Relaxed crystal structures

MoO3 (P212121), relaxed in r2SCAN:
{"group": "P2_12_12_1", "cell": {"a": 5.5, "b": 5.535, "c": 7.191}, "sites": [["Mo", "4a", 0.3329, 0.0059, -0.0092], ["O", "4a", 0.3103, 0.0057, 0.2531], ["O", "4a", 0.5001, 0.2683, -0.0347], ["O", "4a", 0.5512, -0.2162, -0.0337]]}

MoO3 (P2/c), relaxed in r2SCAN:
{"group": "P2/c", "cell": {"a": 7.155, "b": 5.423, "c": 5.586, "beta": 91.4}, "sites": [["Mo", "4g", 0.2498, 0.2442, 0.1661], ["O", "2e", 0, 0.1837, 0.25], ["O", "2f", 0.5, 0.3234, 0.25], ["O", "4g", 0.2109, 0.4617, 0.9451], ["O", "4g", 0.2887, 0.0216, 0.5039]]}

MoO3 (P21), relaxed in r2SCAN:
{"group": "P2_1", "cell": {"a": 7.207, "b": 7.617, "c": 7.831, "beta": 89.92}, "sites": [["Mo", "2a", -0.003, -0.0446, 0.0364], ["Mo", "2a", 0.4969, 0.0356, -0.0409], ["Mo", "2a", 0.0047, -0.0358, 0.5409], ["Mo", "2a", 0.5019, 0.0448, 0.4649], ["O", "2a", 0.7527, 0.0347, -0.0311], ["O", "2a", 0.7469, 0.4654, -0.0361], ["O", "2a", 0.0315, 0.2385, 0.0298], ["O", "2a", 0.5414, -0.2391, 0.0372], ["O", "2a", 0.752, 0.0364, 0.5295], ["O", "2a", 0.7485, 0.463, 0.5341], ["O", "2a", 0.033, 0.2389, 0.4577], ["O", "2a", 0.5427, -0.2392, 0.4754], ["O", "2a", 0.0414, 0.013, 0.753], ["O", "2a", 0.0424, 0.446, 0.7471], ["O", "2a", 0.4678, -0.0175, 0.7468], ["O", "2a", 0.4695, 0.5571, 0.7529]]}

MoO3 (P-1), relaxed in r2SCANh:
{"group": "P-1", "cell": {"a": 7.187, "b": 7.615, "c": 15.674, "alpha": 90.01, "beta": 89.94, "gamma": 90.02}, "sites": [["Mo", "2i", 0.2416, -0.0448, 0.1433], ["Mo", "2i", 0.2481, 0.4549, 0.1068], ["Mo", "2i", 0.7416, 0.0368, 0.1043], ["Mo", "2i", 0.7481, 0.5368, 0.1456], ["Mo", "2i", 0.2446, -0.0354, 0.3958], ["Mo", "2i", 0.2396, 0.4635, 0.3545], ["Mo", "2i", 0.742, 0.0444, 0.3566], ["Mo", "2i", 0.742, 0.5453, 0.3932], ["O", "2i", -0.002, 0.033, 0.1102], ["O", "2i", 0.4927, 0.5332, 0.1397], ["O", "2i", 0.9924, 0.4675, 0.108], ["O", "2i", 0.4984, -0.0322, 0.1421], ["O", "2i", -0.0029, 0.034, 0.3898], ["O", "2i", 0.4935, 0.5351, 0.3614], ["O", "2i", 0.9938, 0.4651, 0.391], ["O", "2i", 0.4966, -0.0338, 0.3578], ["O", "2i", 0.2756, 0.2389, 0.1391], ["O", "2i", 0.2153, 0.7387, 0.1114], ["O", "2i", 0.7842, 0.761, 0.1416], ["O", "2i", 0.7066, 0.2613, 0.1082], ["O", "2i", 0.277, 0.2394, 0.3547], ["O", "2i", 0.2143, 0.7397, 0.395], ["O", "2i", 0.7855, 0.7614, 0.3654], ["O", "2i", 0.7054, 0.2611, 0.3852], ["O", "2i", 0.2064, 0.511, 0.2489], ["O", "2i", 0.2052, 0.9476, 0.251], ["O", "2i", 0.7763, 0.4883, 0.2514], ["O", "2i", 0.7761, 0.0538, 0.2488], ["O", "2i", 0.2855, 0.0117, 0.0016], ["O", "2i", 0.2849, 0.4464, -0.0008], ["O", "2i", 0.2859, 0.0113, 0.501], ["O", "2i", 0.2845, 0.4476, 0.4985]]}

MoO3 (P21), relaxed in r2SCAN:
{"group": "P2_1", "cell": {"a": 7.201, "b": 7.618, "c": 15.657, "beta": 89.38}, "sites": [["Mo", "2a", -0.0037, -0.0446, 0.0183], ["Mo", "2a", 0.4971, 0.0357, -0.0206], ["Mo", "2a", -0.0065, -0.035, 0.2708], ["Mo", "2a", -0.0108, 0.4638, 0.2295], ["Mo", "2a", 0.4914, 0.0436, 0.2318], ["Mo", "2a", 0.491, 0.5445, 0.2679], ["Mo", "2a", 0.4998, 0.0342, 0.4793], ["Mo", "2a", 0.0018, -0.0442, 0.5184], ["O", "2a", 0.7532, 0.0344, -0.0163], ["O", "2a", 0.7472, 0.4659, -0.0186], ["O", "2a", 0.7459, 0.0352, 0.2662], ["O", "2a", 0.2433, 0.5363, 0.2347], ["O", "2a", 0.7429, 0.4628, 0.2676], ["O", "2a", 0.2464, -0.036, 0.2314], ["O", "2a", 0.7488, -0.0358, 0.4842], ["O", "2a", 0.7516, 0.5351, 0.4816], ["O", "2a", 0.0307, 0.2385, 0.0151], ["O", "2a", 0.5409, -0.2389, 0.0182], ["O", "2a", 0.0278, 0.2386, 0.2284], ["O", "2a", -0.0377, 0.7389, 0.2712], ["O", "2a", 0.5376, 0.7609, 0.2389], ["O", "2a", 0.4518, 0.2605, 0.2618], ["O", "2a", 0.468, -0.2398, 0.522], ["O", "2a", -0.0424, 0.2384, 0.5106], ["O", "2a", -0.0454, 0.5132, 0.1236], ["O", "2a", -0.0465, 0.9457, 0.1264], ["O", "2a", 0.531, 0.4835, 0.1267], ["O", "2a", 0.5303, 0.0565, 0.1234], ["O", "2a", 0.0361, 0.0134, 0.3762], ["O", "2a", 0.0359, 0.4454, 0.373], ["O", "2a", 0.4587, -0.0158, 0.3739], ["O", "2a", 0.4595, 0.5546, 0.3768]]}
